Relaxed point defects in InAlO3 (R-3)

Each is one defect in a periodic cell, named by the atoms that it adds and removes. Nearby atoms may have rearranged, and its site needn't be the most stable one. Unless it was free, the lattice is the bulk crystal's, which may come from another functional.

O in place of one Al atom (Al15In16O49, charge +1, atomic moments summing to 1.7 μB), loosely relaxed in r2SCAN:
80
Lattice="-5.0954 -8.8255 0 -10.1908 0 0 -5.0954 -2.9418 -9.3442" pbc="T T T"
Al -15.268 -8.828 -9.17
Al -10.186 -8.845 -9.161
Al -12.751 -4.416 -9.163
Al -7.622 -4.409 -9.135
O -16.287 -10.167 -8.306
O -11.194 -10.179 -8.273
O -13.612 -9.038 -8.278
O -8.504 -9.024 -8.327
O -15.916 -7.288 -8.295
O -10.815 -7.281 -8.306
O -13.738 -5.777 -8.335
O -8.66 -5.739 -8.301
O -11.083 -4.644 -8.301
O -5.969 -4.642 -8.282
O -13.377 -2.852 -8.307
O -8.284 -2.865 -8.288
In -7.628 -7.35 -7.434
In -12.724 -7.348 -7.431
In -10.184 -2.96 -7.43
In -5.074 -2.974 -7.285
In -17.786 -10.297 -6.617
In -12.756 -10.261 -6.591
In -15.293 -5.908 -6.571
In -10.173 -5.896 -6.637
O -9.557 -10.16 -5.937
O -14.261 -4.283 -5.888
O -6.808 -3.194 -5.876
O -14.675 -10.381 -5.738
O -16.935 -8.605 -5.733
O -11.837 -8.629 -5.691
O -14.249 -7.525 -5.717
O -9.155 -7.478 -5.743
O -12.044 -6.032 -5.712
O -7.027 -5.983 -5.734
O -9.367 -4.213 -5.712
O -11.741 -3.095 -5.725
Al -12.741 -4.494 -4.963
Al -10.144 -8.768 -4.885
Al -7.709 -4.443 -4.851
Al -15.288 -8.834 -4.841
Al -12.741 -7.391 -4.494
Al -7.628 -7.358 -4.51
Al -10.229 -2.925 -4.5
O -4.921 -2.701 -4.074
O -13.736 -8.712 -3.599
O -8.658 -8.664 -3.622
O -11.077 -7.652 -3.578
O -5.976 -7.59 -3.606
O -13.377 -5.769 -3.632
O -8.342 -5.833 -3.629
O -6.335 -4.437 -3.574
O -11.341 -4.216 -3.599
O -8.582 -3.169 -3.62
O -3.614 -2.961 -3.588
O -10.831 -1.388 -3.608
O -5.576 -1.434 -3.59
In -10.245 -5.865 -2.797
In -5.084 -5.888 -2.773
In -7.66 -1.527 -2.74
In -2.493 -1.354 -2.686
In -15.247 -8.806 -1.879
In -7.684 -4.45 -1.854
In -10.162 -8.756 -1.82
In -12.722 -4.442 -1.837
O -12.103 -8.926 -1.083
O -14.37 -7.105 -1.079
O -11.693 -6.075 -1.079
O -9.603 -4.488 -1.083
O -4.463 -4.471 -1.1
O -11.862 -2.708 -1.067
O -6.747 -2.721 -1.099
O -9.169 -1.625 -1.062
O -4.066 -1.589 -1.06
O -6.979 -8.894 -1.033
O -9.251 -7.089 -1.048
O -6.599 -6.039 -1.045
Al -12.737 -7.373 -0.175
Al -10.191 -2.933 -0.162
Al -5.093 -2.934 -0.199
Al -7.603 -7.349 -0.147

O in place of one Al atom (Al15In16O49, charge -1), loosely relaxed in r2SCAN:
80
Lattice="-5.0954 -8.8255 0 -10.1908 0 0 -5.0954 -2.9418 -9.3442" pbc="T T T"
Al -15.286 -8.815 -9.186
Al -10.193 -8.845 -9.166
Al -12.767 -4.395 -9.154
Al -7.619 -4.397 -9.153
O -8.504 -9 -8.353
O -8.333 -2.855 -8.354
O -11.207 -10.175 -8.294
O -16.3 -10.147 -8.305
O -13.629 -9.032 -8.292
O -15.928 -7.279 -8.289
O -10.821 -7.278 -8.295
O -13.742 -5.776 -8.342
O -8.667 -5.722 -8.295
O -11.093 -4.632 -8.299
O -5.961 -4.613 -8.284
O -13.405 -2.844 -8.298
In -12.732 -7.346 -7.423
In -7.647 -7.343 -7.428
In -10.195 -2.942 -7.429
In -5.1 -2.939 -7.148
In -17.817 -10.291 -6.596
In -12.752 -10.291 -6.596
In -15.296 -5.892 -6.581
In -10.191 -5.871 -6.606
O -9.515 -10.174 -5.897
O -14.248 -4.314 -5.882
O -6.813 -3.152 -5.891
O -14.677 -10.36 -5.742
O -16.934 -8.587 -5.73
O -11.849 -8.613 -5.72
O -14.257 -7.521 -5.727
O -9.16 -7.45 -5.727
O -12.062 -5.999 -5.704
O -7.016 -5.965 -5.729
O -9.35 -4.194 -5.722
O -11.712 -3.085 -5.737
Al -10.139 -8.83 -4.919
Al -12.771 -4.424 -4.888
Al -7.653 -4.371 -4.888
Al -15.289 -8.823 -4.843
Al -12.733 -7.374 -4.502
Al -7.639 -7.335 -4.506
Al -10.211 -2.932 -4.51
O -13.749 -8.69 -3.608
O -8.663 -8.663 -3.619
O -11.076 -7.657 -3.603
O -5.98 -7.569 -3.608
O -13.364 -5.818 -3.614
O -8.315 -5.804 -3.629
O -6.281 -4.352 -3.554
O -11.23 -4.263 -3.622
O -3.301 -3.154 -3.568
O -8.568 -3.146 -3.62
O -5.114 -2.842 -3.592
O -10.82 -1.38 -3.61
O -5.685 -1.404 -3.568
In -10.22 -5.897 -2.803
In -5.084 -5.86 -2.774
In -7.678 -1.494 -2.736
In -2.528 -1.42 -2.747
In -15.284 -8.807 -1.884
In -10.173 -8.788 -1.851
In -12.719 -4.41 -1.882
In -7.686 -4.434 -1.882
O -12.108 -8.902 -1.063
O -7.011 -8.894 -1.072
O -14.39 -7.114 -1.083
O -9.279 -7.093 -1.073
O -11.708 -6.054 -1.084
O -6.621 -6.035 -1.05
O -9.595 -4.478 -1.073
O -4.465 -4.479 -1.079
O -6.764 -2.713 -1.076
O -9.176 -1.611 -1.065
O -4.075 -1.616 -1.073
O -11.845 -2.705 -1.044
Al -12.755 -7.355 -0.167
Al -7.625 -7.354 -0.159
Al -10.195 -2.92 -0.156
Al -5.103 -2.938 -0.196

O in place of one Al atom (Al15In16O49, charge -3), loosely relaxed in r2SCAN:
80
Lattice="-5.0954 -8.8255 0 -10.1908 0 0 -5.0954 -2.9418 -9.3442" pbc="T T T"
Al -10.205 -8.862 -9.186
Al -15.281 -8.83 -9.168
Al -12.77 -4.391 -9.152
Al -7.619 -4.401 -9.167
O -8.504 -9.011 -8.377
O -16.305 -10.153 -8.281
O -11.207 -10.192 -8.281
O -13.638 -9.048 -8.278
O -15.922 -7.29 -8.285
O -10.821 -7.28 -8.305
O -13.753 -5.772 -8.348
O -8.666 -5.734 -8.277
O -11.107 -4.643 -8.28
O -5.957 -4.61 -8.269
O -13.408 -2.849 -8.279
O -8.304 -2.848 -8.319
In -12.728 -7.351 -7.446
In -7.654 -7.354 -7.433
In -10.185 -2.956 -7.437
In -5.095 -2.938 -7.116
In -17.819 -10.309 -6.585
In -12.755 -10.297 -6.575
In -15.284 -5.889 -6.578
In -10.191 -5.855 -6.577
O -9.538 -10.104 -5.948
O -14.223 -4.315 -5.87
O -6.79 -3.148 -5.855
O -11.866 -8.591 -5.76
O -14.28 -7.542 -5.752
O -9.155 -7.447 -5.767
O -12.094 -6.009 -5.769
O -9.297 -4.17 -5.769
O -14.687 -10.364 -5.737
O -16.944 -8.594 -5.741
O -7 -5.976 -5.742
O -11.703 -3.1 -5.749
Al -10.162 -8.781 -4.908
Al -15.309 -8.837 -4.836
Al -12.732 -4.47 -4.849
Al -7.61 -4.387 -4.838
Al -12.746 -7.402 -4.522
Al -7.637 -7.326 -4.505
Al -10.214 -2.959 -4.511
O -11.099 -7.533 -3.662
O -8.348 -5.846 -3.669
O -11.075 -4.368 -3.711
O -10.96 -9.911 -3.609
O -13.776 -8.727 -3.631
O -8.671 -8.593 -3.627
O -5.972 -7.563 -3.626
O -13.344 -5.924 -3.635
O -8.587 -3.154 -3.628
O -10.905 -1.398 -3.625
O -6.317 -4.417 -3.537
O -13.29 -3.427 -3.5
O -4.827 -2.196 -3.442
In -2.744 -1.541 -2.866
In -10.179 -5.92 -2.776
In -5.048 -5.801 -2.834
In -7.699 -1.525 -2.736
In -15.365 -8.822 -1.934
In -10.198 -8.809 -1.888
In -7.644 -4.46 -1.911
In -12.682 -4.446 -1.844
O -7.056 -8.913 -1.083
O -14.409 -7.144 -1.093
O -11.696 -6.075 -1.051
O -4.465 -4.499 -1.057
O -6.778 -2.705 -1.057
O -9.196 -1.593 -1.066
O -12.115 -8.899 -1.037
O -9.296 -7.124 -1.042
O -6.632 -6.063 -1.027
O -9.562 -4.491 -1.048
O -11.842 -2.718 -1.011
O -4.089 -1.567 -0.958
Al -12.779 -7.374 -0.164
Al -10.2 -2.915 -0.154
Al -5.101 -2.941 -0.195
Al -7.618 -7.377 -0.15

O in place of one Al atom (Al15In16O49, charge +2, atomic moments summing to 0.8 μB), loosely relaxed in r2SCAN:
80
Lattice="-5.0954 -8.8255 0 -10.1908 0 0 -5.0954 -2.9418 -9.3442" pbc="T T T"
Al -15.265 -8.832 -9.167
Al -10.175 -8.844 -9.163
Al -12.74 -4.417 -9.168
Al -7.619 -4.416 -9.132
O -16.279 -10.171 -8.302
O -11.186 -10.173 -8.264
O -13.601 -9.031 -8.285
O -8.504 -9.037 -8.309
O -15.909 -7.289 -8.295
O -10.812 -7.284 -8.318
O -13.741 -5.761 -8.334
O -8.654 -5.742 -8.304
O -5.974 -4.656 -8.279
O -11.079 -4.646 -8.304
O -13.358 -2.856 -8.309
O -8.259 -2.873 -8.251
In -7.625 -7.358 -7.443
In -12.719 -7.332 -7.437
In -10.185 -2.967 -7.428
In -5.057 -2.976 -7.367
In -17.784 -10.296 -6.616
In -12.763 -10.222 -6.592
In -15.295 -5.92 -6.569
In -10.168 -5.908 -6.646
O -9.579 -10.204 -5.893
O -14.267 -4.269 -5.893
O -6.825 -3.22 -5.927
O -14.674 -10.388 -5.733
O -16.932 -8.605 -5.73
O -11.829 -8.62 -5.682
O -14.245 -7.527 -5.719
O -9.151 -7.481 -5.733
O -12.04 -6.032 -5.724
O -7.025 -5.983 -5.726
O -9.37 -4.221 -5.708
O -11.749 -3.095 -5.712
Al -12.727 -4.509 -4.975
Al -10.154 -8.745 -4.869
Al -15.285 -8.835 -4.837
Al -7.737 -4.464 -4.843
Al -12.743 -7.386 -4.493
Al -7.618 -7.373 -4.508
Al -10.234 -2.924 -4.491
O -4.96 -2.657 -4.134
O -13.739 -8.705 -3.602
O -8.67 -8.679 -3.621
O -11.075 -7.635 -3.575
O -5.974 -7.589 -3.6
O -13.381 -5.753 -3.643
O -8.301 -5.825 -3.618
O -6.302 -4.397 -3.592
O -11.345 -4.214 -3.59
O -8.58 -3.186 -3.624
O -3.741 -2.931 -3.59
O -10.836 -1.388 -3.606
O -5.619 -1.447 -3.598
In -10.228 -5.857 -2.79
In -5.081 -5.888 -2.768
In -7.687 -1.526 -2.736
In -2.495 -1.365 -2.675
In -15.251 -8.799 -1.878
In -10.167 -8.75 -1.815
In -12.706 -4.464 -1.822
In -7.674 -4.446 -1.826
O -12.105 -8.928 -1.087
O -14.363 -7.099 -1.074
O -11.682 -6.088 -1.076
O -9.602 -4.49 -1.084
O -4.458 -4.463 -1.115
O -11.866 -2.715 -1.068
O -6.742 -2.721 -1.101
O -9.177 -1.623 -1.061
O -4.067 -1.581 -1.054
O -6.973 -8.892 -1.013
O -9.239 -7.09 -1.044
O -6.587 -6.041 -1.047
Al -12.731 -7.376 -0.177
Al -7.594 -7.346 -0.15
Al -10.189 -2.936 -0.164
Al -5.087 -2.933 -0.203

O in place of one Al atom (Al15In16O49, charge -2, atomic moments summing to 0.9 μB), loosely relaxed in r2SCAN:
80
Lattice="-5.0954 -8.8255 0 -10.1908 0 0 -5.0954 -2.9418 -9.3442" pbc="T T T"
Al -15.279 -8.813 -9.176
Al -10.201 -8.85 -9.174
Al -7.616 -4.406 -9.163
Al -12.763 -4.387 -9.14
O -8.51 -9.003 -8.352
O -8.324 -2.861 -8.354
O -11.204 -10.189 -8.282
O -16.297 -10.142 -8.294
O -13.632 -9.043 -8.277
O -15.915 -7.282 -8.279
O -10.824 -7.275 -8.3
O -13.743 -5.762 -8.333
O -8.669 -5.725 -8.304
O -11.089 -4.63 -8.299
O -5.959 -4.612 -8.271
O -13.398 -2.839 -8.28
In -12.734 -7.345 -7.438
In -7.644 -7.345 -7.443
In -10.186 -2.939 -7.432
In -5.094 -2.943 -7.127
In -17.82 -10.299 -6.588
In -12.744 -10.293 -6.587
In -15.288 -5.883 -6.57
In -10.189 -5.862 -6.6
O -9.53 -10.153 -5.898
O -14.224 -4.307 -5.875
O -6.806 -3.168 -5.89
O -11.858 -8.589 -5.752
O -9.156 -7.459 -5.755
O -9.315 -4.188 -5.75
O -14.664 -10.361 -5.738
O -16.934 -8.601 -5.728
O -14.266 -7.52 -5.732
O -12.072 -5.995 -5.733
O -7.014 -5.994 -5.748
O -11.687 -3.082 -5.746
Al -10.157 -8.792 -4.933
Al -12.745 -4.413 -4.851
Al -7.624 -4.402 -4.867
Al -15.286 -8.829 -4.836
Al -12.73 -7.372 -4.511
Al -7.643 -7.352 -4.504
Al -10.188 -2.955 -4.512
O -8.354 -5.864 -3.654
O -11.126 -4.315 -3.661
O -13.754 -8.688 -3.613
O -8.675 -8.686 -3.627
O -11.079 -7.605 -3.629
O -5.98 -7.583 -3.612
O -13.338 -5.857 -3.62
O -6.321 -4.471 -3.556
O -8.554 -3.154 -3.625
O -5.257 -2.524 -3.574
O -10.808 -1.391 -3.607
O -5.831 -1.199 -3.605
O -13.348 -3.268 -3.528
In -10.205 -5.907 -2.78
In -5.053 -5.848 -2.801
In -2.563 -1.482 -2.792
In -7.74 -1.498 -2.699
In -15.326 -8.791 -1.891
In -10.185 -8.787 -1.862
In -7.652 -4.46 -1.916
In -12.707 -4.409 -1.89
O -7.038 -8.908 -1.081
O -14.391 -7.122 -1.081
O -9.286 -7.106 -1.053
O -11.705 -6.043 -1.067
O -9.559 -4.479 -1.053
O -4.47 -4.492 -1.069
O -6.782 -2.706 -1.067
O -4.087 -1.615 -1.079
O -12.112 -8.891 -1.046
O -6.625 -6.058 -1.033
O -11.83 -2.712 -1.021
O -9.194 -1.585 -1.047
Al -12.759 -7.35 -0.156
Al -5.106 -2.942 -0.208
Al -7.624 -7.363 -0.148
Al -10.189 -2.92 -0.142

O in place of one In atom (Al16In15O49, charge +1, atomic moments summing to 1.7 μB), loosely relaxed in r2SCAN:
80
Lattice="-5.0954 -8.8255 0 -10.1908 0 0 -5.0954 -2.9418 -9.3442" pbc="T T T"
Al -10.089 -8.744 -9.252
Al -12.734 -4.536 -9.262
Al -15.292 -8.834 -9.166
Al -7.71 -4.404 -9.21
O -10.747 -10.37 -8.261
O -16.386 -10.165 -8.272
O -13.574 -9.134 -8.28
O -8.489 -8.971 -8.325
O -15.889 -7.273 -8.292
O -10.842 -7.304 -8.293
O -13.76 -5.73 -8.299
O -8.681 -5.734 -8.288
O -6.085 -4.789 -8.329
O -11.123 -4.621 -8.292
O -8.242 -2.851 -8.291
O -13.75 -2.707 -8.301
O -4.903 -2.648 -7.866
In -12.776 -7.388 -7.413
In -7.589 -7.31 -7.393
In -10.198 -2.927 -7.42
In -10.197 -5.897 -6.591
In -15.257 -5.71 -6.564
In -12.656 -10.421 -6.544
In -17.918 -10.271 -6.519
O -11.842 -8.645 -5.765
O -11.732 -3.075 -5.766
O -14.627 -10.38 -5.737
O -16.946 -8.6 -5.719
O -14.28 -7.461 -5.736
O -9.163 -7.485 -5.715
O -12.095 -5.984 -5.734
O -6.986 -5.963 -5.714
O -9.314 -4.196 -5.744
O -9.532 -10.31 -5.599
O -14.329 -4.198 -5.61
O -6.65 -3.139 -5.613
Al -15.277 -8.82 -4.869
Al -10.192 -8.799 -4.817
Al -12.714 -4.417 -4.84
Al -7.662 -4.425 -4.818
Al -5.087 -2.948 -4.588
Al -12.742 -7.358 -4.513
Al -7.639 -7.356 -4.486
Al -10.198 -2.939 -4.51
O -13.758 -8.677 -3.618
O -8.681 -8.627 -3.564
O -11.101 -7.589 -3.611
O -5.983 -7.585 -3.592
O -13.304 -5.821 -3.586
O -8.265 -5.826 -3.582
O -11.207 -4.255 -3.631
O -6.121 -4.288 -3.556
O -8.589 -3.229 -3.583
O -3.423 -3.148 -3.565
O -10.819 -1.386 -3.619
O -5.766 -1.385 -3.567
In -5.038 -5.891 -2.854
In -10.197 -5.88 -2.794
In -7.699 -1.536 -2.844
In -2.56 -1.429 -2.803
In -10.304 -8.87 -1.912
In -15.278 -8.811 -1.909
In -7.575 -4.498 -1.891
In -12.746 -4.372 -1.938
O -7.011 -8.914 -1.052
O -9.392 -7.174 -1.062
O -14.355 -7.074 -1.123
O -11.693 -5.978 -1.079
O -4.476 -4.46 -1.088
O -6.753 -2.741 -1.084
O -9.18 -1.636 -1.072
O -9.498 -4.539 -1.048
O -11.835 -2.72 -1.045
O -4.101 -1.599 -1.044
O -12.194 -8.885 -0.909
O -6.608 -6.135 -0.9
Al -7.791 -7.413 -0.267
Al -12.722 -7.223 -0.237
Al -10.148 -3 -0.22
Al -5.103 -2.935 -0.174

O in place of one In atom (Al16In15O49, charge -1), loosely relaxed in r2SCAN:
80
Lattice="-5.0954 -8.8255 0 -10.1908 0 0 -5.0954 -2.9418 -9.3442" pbc="T T T"
Al -15.27 -8.814 -9.171
Al -10.129 -8.793 -9.235
Al -12.744 -4.398 -9.175
Al -7.676 -4.419 -9.193
O -11.039 -10.42 -8.294
O -16.303 -10.112 -8.29
O -13.55 -9.107 -8.29
O -8.535 -9.02 -8.311
O -10.862 -7.323 -8.277
O -15.89 -7.24 -8.286
O -8.653 -5.776 -8.279
O -13.759 -5.708 -8.289
O -11.067 -4.612 -8.271
O -6.032 -4.583 -8.329
O -8.289 -2.867 -8.306
O -13.331 -2.811 -8.34
O -5.172 -2.824 -8.317
In -12.807 -7.359 -7.391
In -7.582 -7.393 -7.382
In -10.201 -2.88 -7.391
In -18.059 -10.425 -6.605
In -12.568 -10.437 -6.564
In -10.184 -5.889 -6.592
In -15.3 -5.6 -6.61
O -14.57 -10.373 -5.724
O -16.995 -8.692 -5.725
O -11.878 -8.617 -5.74
O -9.176 -7.492 -5.71
O -14.321 -7.415 -5.734
O -12.085 -5.962 -5.72
O -6.995 -5.985 -5.71
O -9.306 -4.202 -5.71
O -11.704 -3.063 -5.717
O -9.619 -10.305 -5.615
O -14.308 -4.169 -5.604
O -6.654 -3.183 -5.603
Al -15.291 -8.822 -4.873
Al -10.212 -8.806 -4.812
Al -12.707 -4.408 -4.808
Al -7.658 -4.444 -4.79
Al -5.095 -2.937 -4.586
Al -7.648 -7.379 -4.494
Al -12.754 -7.347 -4.505
Al -10.175 -2.934 -4.491
O -13.774 -8.654 -3.619
O -8.683 -8.645 -3.564
O -11.095 -7.571 -3.618
O -6.003 -7.603 -3.604
O -13.319 -5.812 -3.572
O -8.272 -5.832 -3.581
O -11.197 -4.254 -3.602
O -8.562 -3.205 -3.557
O -3.421 -3.146 -3.556
O -10.793 -1.391 -3.605
O -5.768 -1.393 -3.565
O -6.113 -4.297 -3.545
In -10.198 -5.881 -2.767
In -5.061 -5.913 -2.829
In -7.68 -1.48 -2.788
In -2.532 -1.448 -2.806
In -10.207 -8.866 -1.917
In -15.286 -8.82 -1.853
In -12.753 -4.384 -1.9
In -7.591 -4.434 -1.875
O -12.104 -8.889 -1.076
O -7.051 -8.907 -1.101
O -14.367 -7.092 -1.104
O -9.339 -7.141 -1.071
O -11.708 -5.994 -1.058
O -4.482 -4.474 -1.065
O -11.832 -2.716 -1.061
O -9.157 -1.627 -1.077
O -6.609 -6.093 -0.98
O -9.514 -4.502 -1.038
O -6.756 -2.715 -1.026
O -4.08 -1.635 -1.04
Al -7.721 -7.403 -0.234
Al -12.714 -7.327 -0.187
Al -10.169 -2.937 -0.188
Al -5.106 -2.941 -0.157

O in place of one In atom (Al16In15O49, charge -3), loosely relaxed in r2SCAN:
80
Lattice="-5.0954 -8.8255 0 -10.1908 0 0 -5.0954 -2.9418 -9.3442" pbc="T T T"
Al -10.114 -8.784 -9.281
Al -15.236 -8.844 -9.185
Al -7.607 -4.457 -9.161
Al -12.735 -4.406 -9.166
O -11.035 -10.244 -8.758
O -16.249 -10.14 -8.354
O -8.494 -9.03 -8.378
O -6.01 -4.724 -8.365
O -13.276 -2.862 -8.415
O -13.536 -9.1 -8.312
O -15.863 -7.331 -8.314
O -10.864 -7.323 -8.298
O -8.639 -5.826 -8.266
O -13.733 -5.737 -8.298
O -11.034 -4.63 -8.272
O -8.251 -2.879 -8.295
O -10.645 -10.482 -7.365
In -12.804 -7.386 -7.381
In -7.528 -7.446 -7.388
In -10.211 -2.877 -7.402
In -18.265 -10.546 -6.719
In -15.316 -5.537 -6.667
In -12.572 -10.472 -6.553
In -10.166 -5.913 -6.608
O -14.338 -7.404 -5.751
O -14.578 -10.384 -5.734
O -17.027 -8.729 -5.745
O -11.899 -8.619 -5.68
O -9.193 -7.525 -5.707
O -12.076 -5.969 -5.737
O -6.992 -5.999 -5.714
O -9.307 -4.209 -5.724
O -11.732 -3.064 -5.735
O -14.315 -4.161 -5.586
O -6.669 -3.188 -5.501
O -9.455 -10.323 -5.311
Al -15.319 -8.831 -4.896
Al -10.224 -8.804 -4.764
Al -7.673 -4.465 -4.785
Al -12.701 -4.42 -4.817
Al -12.762 -7.364 -4.514
Al -7.658 -7.402 -4.516
Al -5.105 -2.967 -4.501
Al -10.197 -2.943 -4.513
O -13.803 -8.661 -3.637
O -11.102 -7.568 -3.606
O -6.017 -7.634 -3.637
O -13.318 -5.828 -3.606
O -8.287 -5.835 -3.628
O -11.19 -4.279 -3.634
O -8.586 -3.211 -3.554
O -10.802 -1.406 -3.624
O -8.683 -8.601 -3.502
O -6.11 -4.312 -3.512
O -3.422 -3.216 -3.497
O -5.786 -1.398 -3.496
In -5.069 -5.95 -2.866
In -10.181 -5.893 -2.771
In -7.71 -1.468 -2.788
In -2.544 -1.471 -2.84
In -10.175 -8.871 -1.871
In -12.748 -4.431 -1.89
In -7.603 -4.405 -1.879
In -15.299 -8.807 -1.81
O -14.283 -7.079 -1.213
O -6.611 -6.075 -1.178
O -7.063 -8.952 -1.132
O -12.094 -8.917 -1.139
O -9.287 -7.142 -1.074
O -11.673 -6.033 -1.102
O -9.519 -4.508 -1.063
O -4.474 -4.47 -1.068
O -11.83 -2.748 -1.122
O -9.164 -1.638 -1.089
O -6.744 -2.716 -1.02
O -4.061 -1.652 -1.015
Al -12.682 -7.382 -0.208
Al -7.645 -7.393 -0.228
Al -10.205 -2.95 -0.165
Al -5.091 -2.949 -0.149

O in place of one In atom (Al16In15O49, charge -5), loosely relaxed in r2SCAN:
80
Lattice="-5.0954 -8.8255 0 -10.1908 0 0 -5.0954 -2.9418 -9.3442" pbc="T T T"
Al -10.198 -8.831 -9.297
Al -12.733 -4.414 -9.306
Al -7.631 -4.421 -9.289
Al -15.282 -8.826 -9.186
O -13.329 -2.908 -8.565
O -11.201 -10.093 -8.539
O -6.033 -4.664 -8.539
O -16.3 -10.15 -8.384
O -13.629 -9.05 -8.365
O -15.919 -7.282 -8.36
O -8.581 -9.082 -8.315
O -10.909 -7.264 -8.323
O -8.627 -5.829 -8.319
O -13.747 -5.691 -8.317
O -11.02 -4.567 -8.325
O -8.238 -2.896 -8.309
In -7.538 -7.468 -7.379
In -12.862 -7.406 -7.38
In -10.177 -2.8 -7.377
In -18.515 -10.784 -6.81
In -12.055 -10.619 -6.794
In -15.363 -5.164 -6.789
In -10.183 -5.881 -6.671
O -5.127 -2.966 -6.498
O -11.891 -3.161 -5.762
O -14.7 -10.413 -5.735
O -11.709 -8.708 -5.75
O -16.949 -8.524 -5.725
O -14.209 -7.506 -5.74
O -9.139 -7.431 -5.724
O -12.051 -6.022 -5.725
O -6.99 -5.779 -5.741
O -9.373 -4.195 -5.721
O -9.083 -10.154 -5.094
O -14.439 -4.716 -5.085
O -7.066 -2.758 -5.061
Al -15.284 -8.818 -4.965
Al -10.091 -8.716 -4.73
Al -12.688 -4.55 -4.735
Al -7.784 -4.377 -4.723
Al -5.1 -2.942 -4.583
Al -12.71 -7.444 -4.529
Al -7.57 -7.284 -4.524
Al -10.279 -2.913 -4.525
O -13.759 -8.737 -3.662
O -10.875 -1.359 -3.655
O -11.057 -7.566 -3.636
O -5.927 -7.543 -3.646
O -8.295 -5.793 -3.63
O -11.214 -4.282 -3.639
O -6.2 -4.211 -3.486
O -3.441 -3.262 -3.48
O -5.631 -1.342 -3.473
O -8.625 -8.402 -3.439
O -13.141 -5.973 -3.437
O -8.796 -3.279 -3.427
In -4.988 -5.816 -3.027
In -7.633 -1.588 -3.038
In -2.648 -1.417 -3.023
In -10.192 -5.88 -2.776
In -15.282 -8.825 -1.906
In -10.178 -8.836 -1.844
In -12.749 -4.407 -1.849
In -7.635 -4.403 -1.846
O -12.111 -8.9 -1.226
O -7.053 -8.894 -1.166
O -14.359 -7.094 -1.175
O -6.616 -6.041 -1.212
O -11.833 -2.71 -1.217
O -9.15 -1.668 -1.176
O -9.305 -7.116 -1.078
O -11.697 -6.023 -1.079
O -9.561 -4.508 -1.071
O -4.485 -4.482 -1.069
O -6.725 -2.704 -1.071
O -4.063 -1.648 -1.063
Al -12.719 -7.388 -0.251
Al -7.615 -7.327 -0.244
Al -10.222 -2.934 -0.244
Al -5.091 -2.944 -0.171

O in place of one In atom (Al16In15O49, charge +2, atomic moments summing to 2.6 μB), loosely relaxed in r2SCAN:
80
Lattice="-5.0954 -8.8255 0 -10.1908 0 0 -5.0954 -2.9418 -9.3442" pbc="T T T"
Al -12.728 -4.541 -9.27
Al -15.289 -8.832 -9.168
Al -10.083 -8.741 -9.242
Al -7.7 -4.406 -9.209
O -16.371 -10.18 -8.291
O -13.586 -9.134 -8.286
O -8.471 -8.97 -8.311
O -15.879 -7.268 -8.283
O -10.842 -7.309 -8.296
O -13.759 -5.728 -8.306
O -8.69 -5.73 -8.299
O -6.094 -4.786 -8.312
O -11.119 -4.628 -8.304
O -8.234 -2.844 -8.294
O -13.75 -2.718 -8.259
O -10.68 -10.386 -8.121
O -4.918 -2.735 -7.982
In -12.782 -7.38 -7.427
In -7.588 -7.286 -7.403
In -10.187 -2.947 -7.433
In -17.845 -10.253 -6.562
In -10.209 -5.893 -6.594
In -15.242 -5.7 -6.561
In -12.697 -10.416 -6.545
O -11.844 -8.648 -5.78
O -9.306 -4.193 -5.751
O -11.737 -3.078 -5.786
O -14.641 -10.376 -5.735
O -16.939 -8.587 -5.724
O -14.281 -7.452 -5.731
O -9.177 -7.485 -5.721
O -12.106 -5.981 -5.739
O -6.985 -5.949 -5.714
O -14.353 -4.159 -5.618
O -6.64 -3.093 -5.594
O -9.46 -10.293 -5.5
Al -15.277 -8.812 -4.862
Al -12.728 -4.412 -4.853
Al -10.248 -8.739 -4.806
Al -7.655 -4.423 -4.817
Al -12.757 -7.342 -4.512
Al -7.626 -7.344 -4.515
Al -5.116 -2.979 -4.52
Al -10.197 -2.939 -4.514
O -13.758 -8.671 -3.617
O -8.673 -8.677 -3.635
O -11.113 -7.573 -3.602
O -5.992 -7.59 -3.589
O -8.262 -5.853 -3.57
O -13.319 -5.802 -3.59
O -11.22 -4.25 -3.644
O -8.592 -3.245 -3.586
O -3.436 -3.123 -3.58
O -10.819 -1.388 -3.62
O -5.778 -1.377 -3.578
O -6.131 -4.3 -3.549
In -10.197 -5.862 -2.797
In -5.045 -5.905 -2.84
In -7.715 -1.545 -2.846
In -2.538 -1.443 -2.769
In -10.328 -8.883 -1.898
In -15.273 -8.816 -1.915
In -7.575 -4.506 -1.879
In -12.743 -4.38 -1.942
O -9.393 -7.184 -1.089
O -14.368 -7.09 -1.086
O -11.691 -5.977 -1.082
O -9.498 -4.543 -1.051
O -4.474 -4.465 -1.098
O -6.745 -2.739 -1.101
O -9.179 -1.638 -1.076
O -4.092 -1.594 -1.058
O -7.001 -8.911 -1.049
O -11.833 -2.725 -1.049
O -12.207 -8.888 -0.91
O -6.601 -6.146 -0.87
Al -7.802 -7.412 -0.277
Al -12.717 -7.226 -0.246
Al -10.147 -3.004 -0.223
Al -5.101 -2.938 -0.18
